Relaxed structures from a DFT study of these cases:
- pentakis(dimethylamido)tantalum adsorbed on a full inhibitor layer of acetylacetone (enol) (bound by Hacac → C5H7O2* + ½ H2; 2.7 per nm²) on bare Cu(111)
- the reaction Ta(NMe2)5 → C10H29N5Ta* + H* (by C-H scission; Ta(NMe2)5 = pentakis(dimethylamido)tantalum) at a full inhibitor layer of acetylacetone (enol) (bound by Hacac → C5H7O2* + ½ H2; 2.7 per nm²) on bare Cu(111)
- the reaction [C5H7O2]* + Ta(NMe2)5 → NMe2* + [C5H7O2]Ta(NMe2)4* (Ta(NMe2)5 = pentakis(dimethylamido)tantalum) at a full inhibitor layer of acetylacetone (enol) (bound by Hacac → C5H7O2* + ½ H2; 2.7 per nm²) on bare Cu(111)
- the reaction Ta(NMe2)5 → Ta(NMe2)4* + NMe2* (Ta(NMe2)5 = pentakis(dimethylamido)tantalum) at a full inhibitor layer of acetylacetone (enol) (bound by Hacac → C5H7O2* + ½ H2; 2.7 per nm²) on bare Cu(111)
- pentakis(dimethylamido)tantalum adsorbed on a full inhibitor layer of acetylacetone (enol) (bound by Hacac → C5H7O2* + ½ H2; 2.7 per nm²), less one molecule per cell, on bare Cu(111)
- the reaction Ta(NMe2)5 → C10H29N5Ta* + H* (by C-H scission; Ta(NMe2)5 = pentakis(dimethylamido)tantalum) at a full inhibitor layer of acetylacetone (enol) (bound by Hacac → C5H7O2* + ½ H2; 2.7 per nm²), less one molecule per cell, on bare Cu(111)
- the reaction [C5H7O2]* + Ta(NMe2)5 → NMe2* + [C5H7O2]Ta(NMe2)4* (Ta(NMe2)5 = pentakis(dimethylamido)tantalum) at a full inhibitor layer of acetylacetone (enol) (bound by Hacac → C5H7O2* + ½ H2; 2.7 per nm²), less one molecule per cell, on bare Cu(111)
- the reaction Ta(NMe2)5 → Ta(NMe2)4* + NMe2* (Ta(NMe2)5 = pentakis(dimethylamido)tantalum) at a full inhibitor layer of acetylacetone (enol) (bound by Hacac → C5H7O2* + ½ H2; 2.7 per nm²), less one molecule per cell, on bare Cu(111)

They can include metastable forms and reference structures, such as a clean host or a free molecule. Learned potentials proposed many of the starting structures, and made any amorphous part.

A slab (C30Cu108H58N5O8Ta), relaxed in r2SCAN+rVV10 with the first 54 atoms held:
210
Lattice="13.0813 0 0 -6.5407 11.3288 0 0 0 30" pbc="T T F"
Cu 2.907 0 6
Cu 7.267 0 6
Cu 11.628 0 6
Cu 0.727 1.259 6
Cu 5.087 1.259 6
Cu 9.448 1.259 6
Cu -1.454 2.518 6
Cu 2.907 2.518 6
Cu 7.267 2.518 6
Cu 0.727 3.776 6
Cu 5.087 3.776 6
Cu 9.448 3.776 6
Cu -1.454 5.035 6
Cu 2.907 5.035 6
Cu 7.267 5.035 6
Cu -3.634 6.294 6
Cu 0.727 6.294 6
Cu 5.087 6.294 6
Cu -1.454 7.553 6
Cu 2.907 7.553 6
Cu 7.267 7.553 6
Cu -3.634 8.811 6
Cu 0.727 8.811 6
Cu 5.087 8.811 6
Cu -5.814 10.07 6
Cu -1.453 10.07 6
Cu 2.907 10.07 6
Cu 1.454 0 8.056
Cu 5.814 0 8.056
Cu 10.174 0 8.056
Cu -0.727 1.259 8.056
Cu 3.634 1.259 8.056
Cu 7.994 1.259 8.056
Cu 1.454 2.518 8.056
Cu 5.814 2.518 8.056
Cu 10.174 2.518 8.056
Cu -0.727 3.776 8.056
Cu 3.634 3.776 8.056
Cu 7.994 3.776 8.056
Cu -2.907 5.035 8.056
Cu 1.454 5.035 8.056
Cu 5.814 5.035 8.056
Cu -0.727 6.294 8.056
Cu 3.634 6.294 8.056
Cu 7.994 6.294 8.056
Cu -2.907 7.553 8.056
Cu 1.454 7.553 8.056
Cu 5.814 7.553 8.056
Cu -5.087 8.811 8.056
Cu -0.727 8.811 8.056
Cu 3.634 8.811 8.056
Cu -2.907 10.07 8.056
Cu 1.454 10.07 8.056
Cu 5.814 10.07 8.056
Cu 2.169 1.248 10.06
Cu 6.536 1.245 10.104
Cu 10.887 1.248 10.122
Cu -0.026 2.503 10.113
Cu 4.351 2.493 10.071
Cu 8.71 2.493 10.133
Cu 6.534 3.748 10.091
Cu 10.894 3.748 10.123
Cu 2.158 3.762 10.127
Cu 4.335 5.014 10.099
Cu 8.708 5.006 10.086
Cu -2.189 6.272 10.069
Cu 2.174 6.266 10.119
Cu 6.549 6.277 10.113
Cu 0.013 7.519 10.107
Cu 4.354 7.532 10.067
Cu 8.71 7.543 10.125
Cu -2.205 8.808 10.118
Cu 2.149 8.792 10.089
Cu 6.533 8.778 10.099
Cu -4.369 10.037 10.099
Cu -0.034 10.031 10.128
Cu 4.342 10.043 10.071
Cu -2.185 11.299 10.096
Cu 2.176 11.321 10.107
Cu 6.524 11.309 10.059
Cu 0.01 5.023 10.15
Cu -1.463 7.546 12.04
Cu 2.866 0.007 12.077
Cu 0.736 1.179 12.078
Cu 5.052 1.242 12.116
Cu 2.906 2.46 12.108
Cu 5.042 3.735 12.095
Cu 9.435 3.731 12.108
Cu 7.196 5.037 12.113
Cu -1.406 5.058 12.109
Cu 5.073 6.277 12.105
Cu 9.424 6.291 12.069
Cu 2.957 7.564 12.07
Cu 5.073 8.782 12.129
Cu 2.908 10.024 12.116
Cu 7.232 10.06 12.093
Cu 5.098 11.237 12.08
Cu 0.704 11.292 12.128
Cu 9.412 1.152 12.197
Cu 7.188 2.423 12.174
Cu 11.629 2.436 12.185
Cu 0.742 3.697 12.182
Cu 2.939 4.985 12.188
Cu 0.76 6.295 12.226
Cu 7.213 7.53 12.209
Cu -3.653 8.809 12.195
Cu 0.736 8.821 12.165
Cu -1.468 10.098 12.221
O -2.845 5.099 13.623
O 7.896 3.705 13.67
O 10.334 1.849 13.905
O -0.34 3.227 13.913
O 0.322 7.692 13.91
O 8.421 7.91 13.922
O 2.072 5.529 13.951
O -2.417 9.545 13.996
H 3.966 0.824 14.647
H 4.649 5.799 14.762
H 1.988 2.617 14.926
C 8.029 3.786 14.947
C 10.092 5.163 14.9
H 3.434 10.687 14.86
C 10.804 1.302 14.962
C -0.128 2.565 14.988
C 2.574 6.133 14.956
C 0.927 7.994 14.998
H 5.995 8.4 14.969
C 8.108 8.542 14.993
C -3.041 10.115 14.953
H 0.474 10.061 14.984
H -2.008 6.984 15.294
H 7.023 1.983 15.413
H -0.961 5.577 15.354
C 4.048 0.086 15.459
C 12.034 1.656 15.531
H 6.025 3.415 15.531
C 3.859 5.587 15.497
C 2.001 7.273 15.534
C -4.219 9.598 15.518
C 9.988 0.2 15.566
H 3.792 4.499 15.579
C 9.033 4.536 15.563
C -1.954 5.943 15.634
C 6.822 8.135 15.643
H 8.952 0.528 15.679
C 1.192 2.785 15.662
C 7.025 3.025 15.749
H 6.805 7.047 15.748
C 0.448 9.228 15.697
H -1.428 11.322 15.683
H 1.269 3.83 15.972
H -0.598 9.093 15.984
H 3.509 0.456 16.33
H 12.325 1.141 16.438
H 2.468 7.669 16.427
H -4.624 10.112 16.38
H 1.337 2.134 16.523
H 4.135 6.027 16.455
H 3.839 11.189 16.525
H 9.024 4.584 16.642
H 6.666 8.607 16.612
H 1.044 9.468 16.575
H -2.083 5.902 16.715
H 7.216 3.075 16.822
H 4.318 2.58 17.199
H 10.12 3.063 17.678
H 6.428 0.56 17.872
H 4.925 4.092 17.886
H 6.006 6.022 17.924
H 7.652 5.38 17.98
H 1.495 11.157 18.02
C 4.41 3.165 18.128
H 9.22 1.64 18.204
H 3.386 3.408 18.45
H 4.206 0.603 18.548
C 7.115 0.08 18.569
C 9.721 2.538 18.556
C 6.853 5.793 18.591
H 9.884 5.141 18.79
H 0.132 10.452 18.89
H 7.193 6.757 19
N 5.123 2.425 19.15
H 10.59 2.238 19.162
N 8.816 3.38 19.323
C 4.387 1.208 19.448
N 6.469 4.874 19.636
N 7.401 0.942 19.692
C 9.516 4.603 19.678
H 4.466 5.579 19.715
H 3.402 1.454 19.871
H 9.323 0.095 20.004
Ta 6.932 2.909 19.959
H 4.924 0.585 20.161
H 8.873 5.282 20.235
H 10.399 4.375 20.293
C 5.338 5.421 20.369
C 8.394 0.319 20.55
H 5.594 6.397 20.806
H 1.478 10.693 20.947
H 5.032 4.753 21.176
H 8.646 0.967 21.39
N 6.847 2.911 21.935
H 5.681 1.172 22.089
H 8.008 4.647 22.15
C 6.128 1.934 22.726
C 7.491 3.909 22.763
H 5.326 2.408 23.308
H 6.8 1.431 23.436
H 8.226 3.449 23.438
H 6.757 4.439 23.386

A slab (C20Cu108H28O8), relaxed in r2SCAN+rVV10 with the first 54 atoms held:
164
Lattice="13.0813 0 0 -6.5407 11.3288 0 0 0 25" pbc="T T F"
Cu 2.907 0 6
Cu 7.267 0 6
Cu 11.628 0 6
Cu 0.727 1.259 6
Cu 5.087 1.259 6
Cu 9.448 1.259 6
Cu -1.454 2.518 6
Cu 2.907 2.518 6
Cu 7.267 2.518 6
Cu 0.727 3.776 6
Cu 5.087 3.776 6
Cu 9.448 3.776 6
Cu -1.454 5.035 6
Cu 2.907 5.035 6
Cu 7.267 5.035 6
Cu -3.634 6.294 6
Cu 0.727 6.294 6
Cu 5.087 6.294 6
Cu -1.454 7.553 6
Cu 2.907 7.553 6
Cu 7.267 7.553 6
Cu -3.634 8.811 6
Cu 0.727 8.811 6
Cu 5.087 8.811 6
Cu -5.814 10.07 6
Cu -1.453 10.07 6
Cu 2.907 10.07 6
Cu 1.454 0 8.056
Cu 5.814 0 8.056
Cu 10.174 0 8.056
Cu -0.727 1.259 8.056
Cu 3.634 1.259 8.056
Cu 7.994 1.259 8.056
Cu 1.454 2.518 8.056
Cu 5.814 2.518 8.056
Cu 10.174 2.518 8.056
Cu -0.727 3.776 8.056
Cu 3.634 3.776 8.056
Cu 7.994 3.776 8.056
Cu -2.907 5.035 8.056
Cu 1.454 5.035 8.056
Cu 5.814 5.035 8.056
Cu -0.727 6.294 8.056
Cu 3.634 6.294 8.056
Cu 7.994 6.294 8.056
Cu -2.907 7.553 8.056
Cu 1.454 7.553 8.056
Cu 5.814 7.553 8.056
Cu -5.087 8.811 8.056
Cu -0.727 8.811 8.056
Cu 3.634 8.811 8.056
Cu -2.907 10.07 8.056
Cu 1.454 10.07 8.056
Cu 5.814 10.07 8.056
Cu 8.713 0.004 10.102
Cu 6.531 1.245 10.079
Cu 10.887 1.243 10.109
Cu 2.188 1.256 10.085
Cu -0.013 2.516 10.102
Cu 4.347 2.5 10.106
Cu 8.719 2.5 10.097
Cu 2.183 3.759 10.109
Cu 6.546 3.774 10.101
Cu 10.898 3.773 10.112
Cu -0.012 5.017 10.139
Cu 4.361 5.028 10.117
Cu 8.709 5.025 10.105
Cu -2.18 6.263 10.126
Cu 2.172 6.269 10.091
Cu 6.536 6.282 10.117
Cu -0.004 7.539 10.085
Cu 4.351 7.538 10.145
Cu -4.359 7.553 10.098
Cu -2.205 8.803 10.108
Cu 2.166 8.791 10.081
Cu 6.522 8.79 10.126
Cu 4.357 10.038 10.116
Cu -4.369 10.051 10.112
Cu -0.011 10.063 10.071
Cu -2.176 11.312 10.083
Cu 6.529 11.312 10.066
Cu 2.934 0.006 12.104
Cu 0.743 1.234 12.057
Cu 5.091 1.228 12.144
Cu -1.403 2.487 12.12
Cu 7.231 2.468 12.111
Cu 5.096 3.722 12.127
Cu 0.715 3.756 12.142
Cu 9.412 3.755 12.087
Cu 2.942 5.001 12.111
Cu -3.603 6.283 12.098
Cu 0.653 6.318 12.115
Cu -1.456 7.568 12.11
Cu 2.819 7.601 12.116
Cu 7.287 7.564 12.096
Cu 0.67 8.844 12.11
Cu -5.777 10.094 12.101
Cu -1.448 10.078 12.132
Cu 2.847 10.059 12.101
Cu 0.692 11.313 12.14
Cu 5.067 11.322 12.097
Cu 9.393 1.189 12.176
Cu 2.942 2.464 12.196
Cu 7.239 4.942 12.18
Cu 5.088 6.224 12.171
Cu -3.598 8.824 12.208
Cu 5.03 8.762 12.222
Cu -1.472 5.012 12.259
O 2.123 6.207 13.638
O 10.289 2.33 13.695
O 7.926 6.2 13.705
O 5.935 10.045 13.71
O 2.019 3.424 13.864
O 5.034 7.406 13.95
O -4.127 8.775 14.149
O -1.477 4.848 14.292
H 8.804 3.924 14.781
H 3.88 11.296 14.812
C 10.59 2.083 14.934
C 8.405 5.987 14.89
C 2.087 6.159 14.927
C 6.254 9.891 14.951
H -5.125 11.114 15.045
C 2.343 3.691 15.068
C 5.453 7.543 15.14
C -3.633 8.231 15.177
H 3.648 2.047 15.33
H 7.175 4.295 15.292
H 0.992 7.939 15.252
H 2.727 8.15 15.325
H -1.739 9.152 15.287
H -0.082 0.64 15.391
H 8.993 0.776 15.414
C -1.43 4.309 15.42
C 8.217 4.6 15.411
C 10.087 0.78 15.467
H 5.182 5.451 15.476
C 2.247 4.973 15.635
C -3.965 6.932 15.617
C 1.916 7.474 15.616
C -6.085 11.032 15.568
C 11.272 2.974 15.742
C 5.984 8.735 15.669
C 2.851 2.546 15.891
C -2.612 9.029 15.94
H 2.054 1.811 16.026
C 5.349 6.357 16.057
H -2.995 10.033 16.135
H -0.711 6.156 16.234
H 8.533 4.487 16.447
H 10.406 0.588 16.491
C -0.983 5.163 16.586
H -3.556 6.609 16.565
H -5.91 10.893 16.634
H 2.374 5.051 16.708
H 6.24 6.261 16.677
H 4.494 6.494 16.725
H 1.877 7.381 16.701
H 6.308 8.707 16.702
H 11.423 2.673 16.773
H 3.225 2.86 16.865
H -2.303 8.556 16.871
H -0.131 4.707 17.092
H -1.791 5.243 17.319

A slab (C30Cu108H58N5O8Ta), relaxed in r2SCAN+rVV10 with the first 54 atoms held:
210
Lattice="13.0813 0 0 -6.5407 11.3288 0 0 0 30" pbc="T T F"
Cu 2.907 0 6
Cu 7.267 0 6
Cu 11.628 0 6
Cu 0.727 1.259 6
Cu 5.087 1.259 6
Cu 9.448 1.259 6
Cu -1.454 2.518 6
Cu 2.907 2.518 6
Cu 7.267 2.518 6
Cu 0.727 3.776 6
Cu 5.087 3.776 6
Cu 9.448 3.776 6
Cu -1.454 5.035 6
Cu 2.907 5.035 6
Cu 7.267 5.035 6
Cu -3.634 6.294 6
Cu 0.727 6.294 6
Cu 5.087 6.294 6
Cu -1.454 7.553 6
Cu 2.907 7.553 6
Cu 7.267 7.553 6
Cu -3.634 8.811 6
Cu 0.727 8.811 6
Cu 5.087 8.811 6
Cu -5.814 10.07 6
Cu -1.453 10.07 6
Cu 2.907 10.07 6
Cu 1.454 0 8.056
Cu 5.814 0 8.056
Cu 10.174 0 8.056
Cu -0.727 1.259 8.056
Cu 3.634 1.259 8.056
Cu 7.994 1.259 8.056
Cu 1.454 2.518 8.056
Cu 5.814 2.518 8.056
Cu 10.174 2.518 8.056
Cu -0.727 3.776 8.056
Cu 3.634 3.776 8.056
Cu 7.994 3.776 8.056
Cu -2.907 5.035 8.056
Cu 1.454 5.035 8.056
Cu 5.814 5.035 8.056
Cu -0.727 6.294 8.056
Cu 3.634 6.294 8.056
Cu 7.994 6.294 8.056
Cu -2.907 7.553 8.056
Cu 1.454 7.553 8.056
Cu 5.814 7.553 8.056
Cu -5.087 8.811 8.056
Cu -0.727 8.811 8.056
Cu 3.634 8.811 8.056
Cu -2.907 10.07 8.056
Cu 1.454 10.07 8.056
Cu 5.814 10.07 8.056
Cu 8.708 0.006 10.111
Cu 2.171 1.24 10.078
Cu 6.529 1.246 10.051
Cu 10.891 1.259 10.086
Cu -0.002 2.509 10.127
Cu 4.368 2.496 10.088
Cu 8.709 2.502 10.108
Cu 2.169 3.767 10.096
Cu 6.546 3.774 10.12
Cu 10.899 3.769 10.121
Cu 4.341 5.015 10.085
Cu 8.711 5.023 10.127
Cu -2.193 6.264 10.122
Cu 2.166 6.273 10.105
Cu 6.551 6.279 10.122
Cu 0.003 7.536 10.098
Cu 4.354 7.537 10.088
Cu 8.697 7.544 10.128
Cu -2.212 8.792 10.08
Cu 2.166 8.793 10.088
Cu 6.549 8.81 10.122
Cu -4.379 10.044 10.145
Cu 0.004 10.061 10.105
Cu 4.354 10.057 10.063
Cu -2.171 11.327 10.083
Cu 6.548 11.302 10.107
Cu -0.017 5.017 10.151
Cu 0.751 1.235 12.137
Cu -1.392 2.466 12.133
Cu 2.934 2.456 12.095
Cu 7.208 2.469 12.123
Cu 5.05 3.757 12.112
Cu 9.396 3.766 12.105
Cu 2.944 4.999 12.14
Cu 5.05 6.245 12.095
Cu 0.676 6.282 12.128
Cu 9.408 6.252 12.12
Cu 2.955 7.548 12.108
Cu -1.447 7.574 12.068
Cu 5.033 8.823 12.085
Cu -1.471 10.052 12.096
Cu 2.904 10.078 12.096
Cu -3.595 11.322 12.095
Cu 5.067 11.294 12.066
Cu 7.248 0.005 12.173
Cu 5.09 1.24 12.182
Cu 9.435 1.202 12.156
Cu 0.74 3.692 12.179
Cu -1.484 5.008 12.223
Cu 7.218 5 12.231
Cu 7.173 7.536 12.163
Cu -3.624 8.821 12.185
Cu 0.696 8.881 12.156
Cu -5.82 10.081 12.245
H 6.547 1.268 13.164
O 10.159 2.56 13.651
O 1.511 7.579 13.652
O 1.5 4.863 13.771
O -3.724 7.349 13.788
O 6.624 8.07 14.038
O 7.811 4.709 14.183
O -5.82 10.787 14.179
O -1.609 5.149 14.257
H -1.097 10.891 14.484
H -3.239 11.201 14.621
H 4.495 6.703 14.768
C 10.119 2.518 14.944
C 1.679 7.512 14.925
C 1.414 5.056 15.032
C -3.999 7.379 15.035
C 5.853 8.326 15.004
H 9.998 0.405 15.137
H 8.454 1.227 15.091
H -0.696 1.437 15.115
C 6.433 10.741 15.143
H 3.047 1.519 15.178
H 5.184 2.655 15.152
H 3.715 3.634 15.182
H 2.883 9.228 15.183
H -4.336 9.419 15.317
H 1.165 9.525 15.342
C -1.899 4.762 15.411
C 8.014 5.103 15.36
C 5.602 0.034 15.454
C 3.307 0.51 15.508
C 9.467 1.292 15.503
H 0.153 3.43 15.504
H -2.64 8.959 15.46
H 5.25 4.358 15.576
C 1.598 6.312 15.628
C 5.067 7.183 15.573
C 1.956 8.814 15.6
C 5.735 9.606 15.575
H 1.852 3.077 15.69
C 4.665 3.444 15.693
C -3.66 8.662 15.72
C 10.62 3.505 15.771
C 8.518 6.349 15.778
H 6.606 0.078 15.864
C -0.33 0.716 15.851
C 1.098 3.849 15.853
H 5.781 6.442 15.94
N 4.62 0.52 16.146
H 7.437 3.167 16.103
H 2.557 0.162 16.215
H 0.623 1.107 16.206
H -1.422 6.704 16.182
H 4.395 7.475 16.379
H 5.065 9.722 16.419
C 7.632 4.167 16.487
H 9.433 1.287 16.593
C -1.585 5.697 16.563
H 12.048 0.651 16.681
H 1.625 6.364 16.71
H 2.05 8.722 16.683
H 10.508 3.332 16.835
H 8.481 6.521 16.848
H -3.778 8.608 16.803
H 1.023 4.065 16.919
H 6.719 4.537 16.957
N 4.455 3.108 17.101
H -0.673 5.369 17.066
H -0.223 9.469 17.247
H 8.405 4.134 17.255
H 3.089 4.69 17.349
H -2.389 5.699 17.299
C 3.995 4.295 17.817
H 4.739 5.102 17.783
H -1.886 9.734 17.766
H 1.534 10.996 18.038
Ta 4.738 1.406 18.145
C -0.845 9.829 18.077
H 1.946 2.51 18.226
H 0.957 1.071 18.5
N -0.53 11.194 18.469
H 6.447 4.066 18.826
N 3.011 0.824 18.89
C 1.813 1.646 18.874
H 3.782 4.07 18.864
H -0.679 9.151 18.927
C 0.864 11.285 18.861
H 7.655 0.974 19.161
H -4.52 10.324 19.211
N 5.589 2.368 19.701
H -2.825 10.356 19.738
H 1.081 10.609 19.701
C -3.738 10.944 19.669
C 6.411 3.552 19.78
H 1.564 1.998 19.885
H 7.445 3.305 20.07
H 6.027 4.25 20.539
H -4.066 11.192 20.688
H 4.942 0.808 20.97
C 5.55 1.712 20.998
H 6.559 1.424 21.331
H 5.133 2.385 21.76

A slab (C30Cu108H58N5O8Ta), relaxed in r2SCAN+rVV10 with the first 54 atoms held:
210
Lattice="13.0813 0 0 -6.5407 11.3288 0 0 0 30" pbc="T T F"
Cu 2.907 0 6
Cu 7.267 0 6
Cu 11.628 0 6
Cu 0.727 1.259 6
Cu 5.087 1.259 6
Cu 9.448 1.259 6
Cu -1.454 2.518 6
Cu 2.907 2.518 6
Cu 7.267 2.518 6
Cu 0.727 3.776 6
Cu 5.087 3.776 6
Cu 9.448 3.776 6
Cu -1.454 5.035 6
Cu 2.907 5.035 6
Cu 7.267 5.035 6
Cu -3.634 6.294 6
Cu 0.727 6.294 6
Cu 5.087 6.294 6
Cu -1.454 7.553 6
Cu 2.907 7.553 6
Cu 7.267 7.553 6
Cu -3.634 8.811 6
Cu 0.727 8.811 6
Cu 5.087 8.811 6
Cu -5.814 10.07 6
Cu -1.453 10.07 6
Cu 2.907 10.07 6
Cu 1.454 0 8.056
Cu 5.814 0 8.056
Cu 10.174 0 8.056
Cu -0.727 1.259 8.056
Cu 3.634 1.259 8.056
Cu 7.994 1.259 8.056
Cu 1.454 2.518 8.056
Cu 5.814 2.518 8.056
Cu 10.174 2.518 8.056
Cu -0.727 3.776 8.056
Cu 3.634 3.776 8.056
Cu 7.994 3.776 8.056
Cu -2.907 5.035 8.056
Cu 1.454 5.035 8.056
Cu 5.814 5.035 8.056
Cu -0.727 6.294 8.056
Cu 3.634 6.294 8.056
Cu 7.994 6.294 8.056
Cu -2.907 7.553 8.056
Cu 1.454 7.553 8.056
Cu 5.814 7.553 8.056
Cu -5.087 8.811 8.056
Cu -0.727 8.811 8.056
Cu 3.634 8.811 8.056
Cu -2.907 10.07 8.056
Cu 1.454 10.07 8.056
Cu 5.814 10.07 8.056
Cu 2.166 1.248 10.073
Cu 6.525 1.247 10.077
Cu 10.904 1.252 10.145
Cu -0.022 2.523 10.137
Cu 4.365 2.487 10.101
Cu 8.708 2.497 10.062
Cu -2.178 3.772 10.114
Cu 2.159 3.759 10.087
Cu 6.531 3.767 10.084
Cu 4.363 5.015 10.061
Cu 8.711 5.026 10.067
Cu -2.178 6.279 10.093
Cu 2.17 6.288 10.12
Cu 6.558 6.298 10.115
Cu -0.004 7.526 10.145
Cu 4.364 7.544 10.076
Cu 8.699 7.558 10.101
Cu -2.169 8.806 10.116
Cu 2.178 8.795 10.12
Cu 6.547 8.784 10.124
Cu -0.006 10.044 10.105
Cu -4.366 10.073 10.065
Cu 4.354 10.071 10.117
Cu -2.186 11.324 10.074
Cu 2.155 11.299 10.115
Cu 6.504 11.318 10.115
Cu -0.006 5.034 10.161
Cu 9.368 6.273 12.046
Cu 2.875 0.001 12.104
Cu 0.731 1.249 12.113
Cu 9.374 1.262 12.088
Cu 2.919 2.476 12.101
Cu 7.233 2.509 12.12
Cu 5.086 3.725 12.135
Cu 9.363 3.753 12.054
Cu 2.969 4.971 12.07
Cu 7.247 4.981 12.135
Cu 5.11 6.205 12.072
Cu 2.976 7.468 12.106
Cu -1.536 7.6 12.146
Cu -3.663 8.838 12.087
Cu 5.15 8.793 12.085
Cu 0.684 8.855 12.144
Cu -5.8 10.081 12.095
Cu 2.853 10.126 12.144
Cu 7.221 0.02 12.179
Cu 5.062 1.246 12.197
Cu 11.59 2.499 12.205
Cu 0.763 3.725 12.188
Cu -1.5 5.02 12.159
Cu 0.775 6.23 12.218
Cu -1.507 10.094 12.177
Cu 7.271 7.537 12.302
Cu 5.086 11.322 12.253
H -0.759 11.306 13.133
O 3.718 8.732 13.601
O -1.653 6.339 13.78
O 0.981 7.697 13.763
O -1.826 3.557 13.955
O 1.033 4.946 14.119
O 11.286 0.015 14.281
O 7.047 7.182 14.269
H 3.127 3.635 14.427
H 6.766 9.8 14.396
H -4.616 9.468 14.638
H 1.685 2.035 14.711
H 9.666 1.783 14.761
C 10.321 3.822 14.783
C -2.421 6.286 14.81
H 3.101 6.547 14.809
H -2.746 8.381 14.783
C 3.958 8.503 14.858
H 4.859 6.597 14.976
C 0.737 7.727 15.02
H 2.604 0.569 15.078
C 7.48 9.365 15.106
H -0.285 9.58 15.097
H 6.413 2.382 15.247
H 8.416 2.986 15.197
C 9.465 2.708 15.3
C 3.717 3.308 15.285
C 10.069 5.115 15.275
C 0.674 5.254 15.293
C 3.923 7.077 15.292
C 7.161 7.909 15.304
H 5.397 0.958 15.403
H 1.438 9.696 15.396
C 4.652 10.843 15.427
C 2.229 1.509 15.5
C -2.656 7.575 15.519
H 4.61 3.875 15.551
C 0.551 9.091 15.61
H -0.162 3.339 15.657
C 4.283 9.513 15.747
H 7.112 0.855 15.817
C 0.612 6.574 15.791
C 6.223 1.496 15.865
N 3.368 2.287 15.982
H 9.306 5.215 16.037
H -5.632 9.941 16.032
H -1.775 7.791 16.129
H 11.882 1.376 16.24
C 0.318 4.13 16.232
H -3.533 7.533 16.163
H 1.554 1.271 16.324
O 6.422 5.15 16.348
H 9.659 2.56 16.366
H 3.852 6.989 16.374
H -1.977 10.71 16.509
C 11.58 0.394 16.599
C 7.046 7.438 16.62
H 1.23 3.72 16.677
H 0.372 9.07 16.686
H -3.527 9.881 16.694
H 0.355 6.699 16.836
H 4.393 9.223 16.785
H -0.343 4.462 17.032
C 6.768 6.113 17.056
C -2.702 10.346 17.238
H 5.865 11.266 17.152
H 10.747 0.498 17.3
N 5.948 1.852 17.255
H 7.497 3.264 17.402
H 7.227 8.17 17.4
H 4.382 4.814 17.492
H 2.663 5.252 17.531
H 7.951 1.593 17.831
H -2.218 9.564 17.84
C 7.158 2.35 17.899
N 3.356 0.091 18.09
Ta 4.165 1.873 18.088
C 3.489 4.83 18.12
H -5.079 10.591 18.49
N 3.158 3.502 18.604
C 6.952 5.869 18.555
H 7.97 5.504 18.726
H 6.975 2.574 18.948
H 6.267 5.093 18.896
H 3.682 5.512 18.96
C -4.19 10.953 19.022
H 1.157 3.903 19.124
H 6.818 6.773 19.152
C 2.082 3.522 19.573
H -3.803 10.122 19.626
H 2.044 0.42 19.701
H -1.21 11.01 19.734
N 4.862 1.72 19.975
H 1.885 2.522 19.962
C 5.506 0.499 20.432
H 2.33 4.17 20.426
H 6.593 0.635 20.525
H 4.609 3.704 20.611
C 5.066 2.774 20.946
H 6.137 2.967 21.109
H 5.13 0.203 21.421
H 4.642 2.501 21.923
